Relaxed structures: In0.25Ga0.75As/In0.0625Al0.625Ga0.3125As0.875Sb0.125 on In0.25Ga0.75As(001)

Each layer is strained to the substrate's lattice, and an alloy is one quasirandom cell.

Bulk In0.0625Al0.625Ga0.3125As0.875Sb0.125, strained in its (001) plane (10 Al, 14 As, 5 Ga, 1 In and 2 Sb atoms), relaxed in r2SCAN+rVV10:
32
Lattice="8.1459 0 0 0 8.1459 0 0 0 11.4704" pbc="T T T"
Al 0.108 0 0.63
Al 3.956 0.016 0.654
Al 0.018 4.075 0.714
Al 4.054 4.057 0.736
As 2.021 4.079 2.145
As 6.124 4.1 2.118
Sb 6.119 8.132 2.126
As 2.016 8.134 2.154
Al 1.936 2.04 3.499
Al 6.223 2.148 3.585
Al 2.029 6.097 3.594
Ga 6.109 6.029 3.666
As 0.037 2.049 5.034
Sb 4.049 2.049 5.013
As 0.013 6.093 5.046
As 4.055 6.087 5.052
Al 0.015 0.006 6.437
Ga 0.031 4.065 6.458
Ga 4.043 4.135 6.53
Ga 4.061 8.076 6.506
As 6.126 0.073 7.831
As 6.124 4.002 7.836
As 2.021 4.086 7.916
As 2.02 8.128 7.909
Al 2.037 2.048 9.293
Ga 6.107 2.036 9.31
Al 2.027 6.094 9.313
In 6.121 6.113 9.351
As 0.016 2.055 10.724
As 4.055 2.056 10.726
As 0.119 6.089 10.807
As 3.958 6.089 10.813

A superlattice of the two layers (17 Al, 44 As, 23 Ga, 8 In and 4 Sb atoms), relaxed in r2SCAN:
96
Lattice="8.1459 0 0 0 8.1459 0 0 0 34.4887" pbc="T T T"
In 8.095 8.138 0.642
Ga 8.127 4.089 0.691
Ga 4.129 8.045 0.744
Ga 4.088 4.154 0.787
As 2.009 4.099 2.058
As 2.109 8.119 2.076
As 6.129 4.086 2.19
As 6.047 8.129 2.265
In 2.048 2.04 3.625
Ga 6.095 2.05 3.635
Ga 6.118 6.091 3.634
In 2.019 6.106 3.678
As 4.162 2.041 5.142
As 8.055 2.031 5.126
As 4.184 6.099 5.115
As 8.026 6.112 5.144
Ga 4.121 4.086 6.497
Ga 8.092 4.077 6.513
Ga 4.126 8.126 6.506
Ga 8.091 8.138 6.522
As 2.049 4.153 7.812
As 2.04 8.058 7.836
As 6.09 4.066 7.945
As 6.105 0.003 7.968
In 2.058 2.045 9.339
Ga 6.091 2.047 9.337
Ga 2.057 6.09 9.311
Ga 6.097 6.096 9.324
As 8.135 6.027 10.675
As 4.187 2.027 10.846
As 8.036 2.12 10.771
As 4.095 6.112 10.755
Ga 4.132 4.089 12.178
Ga 8.074 4.097 12.179
Ga 4.133 8.126 12.207
In 8.092 8.121 12.223
As 2.033 4.068 13.429
As 2.143 0.005 13.585
As 6.096 4.096 13.692
As 6.009 8.131 13.793
In 2.051 2.096 15.1
Ga 6.081 2.062 15.139
In 2.07 6.051 15.079
Ga 6.069 6.09 15.159
As 8.062 2.065 16.604
As 8.075 6.084 16.555
As 4.144 2.083 16.654
As 4.137 6.067 16.659
Al 0.052 8.118 17.9
Al 4.003 0 17.959
Al 8.11 4.107 18.002
Al 4.102 4.076 18.088
As 2.003 4.105 19.394
As 2.003 8.112 19.381
As 6.138 4.108 19.479
Sb 6.126 8.133 19.47
Al 1.927 2.038 20.726
Al 6.235 2.149 20.91
Al 2.022 6.103 20.864
Ga 6.113 6.034 20.996
As 0.066 2.048 22.312
Sb 4.027 2.049 22.272
As 0.028 6.097 22.339
As 4.04 6.091 22.334
Al 0.025 0.01 23.712
Ga 0.043 4.064 23.734
Ga 4.031 4.131 23.799
Ga 4.049 8.082 23.774
As 6.127 0.075 25.084
As 6.123 4.002 25.095
As 2.021 4.087 25.194
As 2.018 8.132 25.178
Al 2.035 2.044 26.553
Ga 6.112 2.033 26.562
Al 2.028 6.102 26.572
In 6.128 6.118 26.61
As 0.02 2.05 27.978
As 4.054 2.045 27.963
As 0.128 6.095 28.067
As 3.957 6.103 28.056
Al 0.121 0.004 29.365
Al 3.951 0.021 29.378
Al 0.033 4.069 29.427
Al 4.046 4.054 29.408
As 2.049 4.067 30.845
As 6.104 4.096 30.763
Sb 6.118 8.136 30.832
As 2.025 0 30.899
Al 1.97 2.06 32.249
Al 6.198 2.175 32.248
Ga 6.088 6 32.316
Al 2.054 6.077 32.293
As 0 2.159 33.677
As 8.138 5.994 33.651
Sb 4.096 2.049 33.773
As 4.082 6.076 33.755
